Relaxed surfaces of Pt6TiRhSiBe (Imm2)

Miller indices refer to the conventional cell with roughly a = 3.9 Å, b = 3.9 Å, c = 19.0 Å. A slab's termination, or an adsorbate's site, needn't be the most stable one. Unless it was free, the lattice is the bulk crystal's, which may come from another functional.

A (001) slab (4 Be, 24 Pt, 4 Rh, 4 Si and 4 Ti atoms), relaxed in r2SCAN with the first 24 atoms held:
40
Lattice="5.5491 0 0 0.0198 5.549 0 0 0 33.6291" pbc="T T F"
Rh 1.392 1.387 11.566
Pt 4.167 1.387 11.576
Pt 1.402 4.162 11.576
Rh 4.177 4.162 11.566
Ti 0 0 13.494
Pt 2.775 0 13.494
Pt 0.01 2.775 13.494
Ti 2.784 2.775 13.494
Pt 1.392 1.387 15.429
Pt 4.167 1.387 15.418
Pt 1.402 4.162 15.418
Pt 4.177 4.162 15.429
Be 2.775 0 16.815
Be 0.01 2.775 16.815
Pt 1.392 1.387 18.173
Pt 4.167 1.387 18.174
Pt 1.402 4.162 18.174
Pt 4.177 4.162 18.173
Si 0 0 19.605
Si 2.784 2.775 19.605
Pt 1.392 1.387 21.04
Rh 4.167 1.387 21.031
Rh 1.402 4.162 21.031
Pt 4.177 4.162 21.04
Be 0 0 7.763
Pt 1.422 1.417 8.668
Pt 4.13 1.424 8.655
Pt 1.439 4.125 8.655
Pt 4.147 4.132 8.668
Si 2.775 0 10.073
Si 0.01 2.775 10.073
Pt 0 0 22.931
Ti 2.775 0 22.963
Ti 0.01 2.775 22.963
Pt 2.784 2.775 23.003
Pt 4.207 1.347 24.878
Pt 1.357 1.352 24.865
Pt 1.362 4.202 24.878
Pt 4.212 4.197 24.865
Be 2.784 2.775 25.77

A (001) slab (2 Be, 12 Pt, 2 Rh, 2 Si and 2 Ti atoms), relaxed in r2SCAN with the first 10 atoms held:
20
Lattice="3.9168 0 0 0 3.9308 0 0 0 32.2435" pbc="T T F"
Pt 1.958 0 11.576
Rh 0 1.965 11.566
Ti 0 0 13.494
Pt 1.958 1.965 13.494
Pt 1.958 0 15.418
Pt 0 1.965 15.429
Be 1.958 1.965 16.815
Pt 1.958 0 18.174
Pt 0 1.965 18.173
Si 0 0 19.605
Be 0 0 7.579
Pt 1.958 0 8.617
Pt 0 1.965 8.637
Si 1.958 1.965 10.101
Rh 1.958 0 21.029
Pt 0 1.965 21.035
Pt 0 0 22.979
Ti 1.958 1.965 22.969
Pt 1.958 0 24.809
Pt 0 1.965 24.8

A (116) slab (5 Be, 30 Pt, 5 Rh, 5 Si and 5 Ti atoms), relaxed in r2SCAN with the first 10 atoms held:
50
Lattice="5.5491 0 0 -0.0296 12.6039 0 0 0 23.5012" pbc="T T F"
Pt 1.382 6.584 11.523
Rh 4.157 6.577 11.517
Si 2.775 4.591 11.617
Pt 1.392 2.6 11.714
Pt 4.167 2.599 11.713
Pt -0.01 8.94 11.748
Ti 2.765 8.941 11.748
Be 2.784 0.663 11.858
Pt 1.372 11.31 11.984
Pt 4.147 11.302 11.977
Pt 1.32 10.219 7.373
Rh 4.161 10.208 7.398
Pt 4.136 6.214 7.541
Si 2.741 8.174 7.459
Pt 5.516 12.514 7.536
Pt 1.364 6.22 7.554
Be 2.771 4.293 7.727
Ti 2.775 12.584 7.779
Pt 1.395 2.261 7.856
Pt 4.177 2.262 7.854
Rh 1.351 8.383 9.438
Si 5.526 6.383 9.505
Pt 4.137 8.386 9.456
Pt 1.382 4.39 9.613
Pt 4.153 4.392 9.617
Ti -0.022 10.724 9.577
Pt 2.765 10.722 9.652
Be 0.008 2.481 9.758
Pt 1.4 0.495 9.946
Pt 4.189 0.501 9.954
Rh 1.397 4.765 13.574
Pt 4.173 4.769 13.576
Si 0.01 2.759 13.728
Pt 1.407 0.797 13.805
Pt 4.167 0.802 13.798
Pt 2.776 7.17 13.818
Ti 0.009 7.141 13.889
Be -0.014 11.481 13.96
Pt 1.37 9.531 14.068
Pt 4.175 9.533 14.075
Pt 1.425 2.973 15.683
Rh 4.203 2.977 15.668
Ti 2.771 5.276 15.721
Si 2.808 0.95 15.813
Be 2.776 9.742 15.914
Pt 1.353 11.614 15.886
Pt 4.195 11.616 15.89
Pt 0.043 5.323 15.967
Pt 4.202 7.629 16.093
Pt 1.371 7.66 16.103

A (114) slab (5 Be, 30 Pt, 5 Rh, 5 Si and 5 Ti atoms), relaxed in r2SCAN with the first 19 atoms held:
50
Lattice="5.5491 0 0 2.7548 10.9713 0 0 0 26.1768" pbc="T T F"
Pt 4.137 7.547 11.137
Pt 6.912 7.546 11.137
Be 5.529 5.673 11.646
Pt 1.372 3.766 12.137
Pt 4.147 3.776 12.142
Pt 2.765 1.404 12.36
Ti 5.539 1.405 12.36
Rh 4.137 10.012 12.582
Pt 6.912 10.02 12.587
Si 2.755 8.08 13.058
Pt 4.147 6.143 13.53
Pt 6.922 6.144 13.531
Be 2.765 4.269 14.04
Pt 1.382 2.372 14.536
Pt 4.157 2.363 14.53
Pt 0 0.001 14.754
Ti 2.775 0.001 14.754
Pt 4.147 8.616 14.98
Rh 6.922 8.608 14.976
Pt 4.166 6.471 7.521
Pt 6.902 6.459 7.505
Pt 2.751 4.13 7.568
Rh 1.38 1.856 7.844
Pt 4.092 1.85 7.821
Ti 5.556 4.186 7.803
Si 8.257 10.862 8.261
Pt 4.121 8.963 8.647
Pt 6.884 8.952 8.653
Be 2.75 7.139 9.244
Pt 1.389 5.149 9.832
Pt 4.141 5.137 9.827
Ti 2.749 2.745 9.9
Pt 5.541 2.737 9.988
Pt 1.362 0.4 10.199
Rh 4.133 0.394 10.194
Si 5.513 9.448 10.593
Si 5.536 6.673 15.487
Pt 1.388 4.772 15.903
Pt 4.145 4.772 15.898
Be 5.55 2.88 16.441
Pt 1.38 0.922 16.98
Pt 4.195 0.943 16.986
Ti 2.754 9.525 17
Pt 5.563 9.617 17.15
Rh 4.187 7.249 17.359
Pt 6.948 7.26 17.372
Si 2.787 5.336 17.851
Pt 1.338 3.474 18.278
Pt 4.23 3.48 18.284
Be 2.782 1.821 18.462

A (100) slab (6 Be, 36 Pt, 6 Rh, 6 Si and 6 Ti atoms), relaxed in r2SCAN:
60
Lattice="3.9168 0 0 0 18.9291 0 0 0 24.5269" pbc="T T F"
Rh 1.958 1.988 7.326
Si 0 3.4 7.271
Pt 1.958 4.836 7.327
Pt 1.958 14.135 7.323
Pt 1.958 11.304 7.391
Be 0 15.535 7.417
Pt 1.958 16.911 7.411
Pt 0 18.892 7.373
Pt 1.958 7.582 7.461
Ti 0 9.469 7.68
Ti 1.958 0.036 9.16
Pt 0 1.961 9.258
Pt 0 4.811 9.288
Be 1.958 6.141 9.339
Si 1.958 12.812 9.31
Pt 0 14.222 9.314
Pt 0 16.975 9.314
Pt 0 7.532 9.436
Pt 1.958 9.472 9.401
Rh 0 11.395 9.374
Pt 0 0.02 11.228
Rh 1.958 1.944 11.203
Si 0 3.37 11.229
Be 0 15.597 11.245
Pt 1.958 17.003 11.222
Pt 1.958 4.789 11.281
Pt 1.958 11.405 11.344
Pt 1.958 14.25 11.288
Pt 1.958 7.538 11.369
Ti 0 9.488 11.412
Ti 1.958 0.024 13.115
Pt 0 1.941 13.183
Pt 0 4.785 13.239
Pt 0 14.253 13.246
Pt 0 17.002 13.158
Be 1.958 6.132 13.282
Pt 0 7.539 13.305
Pt 1.958 9.485 13.299
Rh 0 11.409 13.324
Si 1.958 12.835 13.298
Pt 0 0.008 15.126
Pt 1.958 16.996 15.09
Rh 1.958 1.931 15.153
Si 0 3.348 15.217
Pt 1.958 4.757 15.213
Pt 1.958 7.51 15.213
Pt 1.958 14.276 15.239
Be 0 15.605 15.188
Pt 1.958 11.425 15.269
Ti 0 9.501 15.367
Ti 1.958 0.004 16.847
Pt 0 1.839 17.136
Be 1.958 6.07 17.11
Pt 0 7.446 17.116
Pt 0 17.046 17.066
Pt 0 4.67 17.204
Pt 1.958 9.427 17.153
Rh 0 11.452 17.2
Pt 0 14.3 17.2
Si 1.958 12.864 17.256
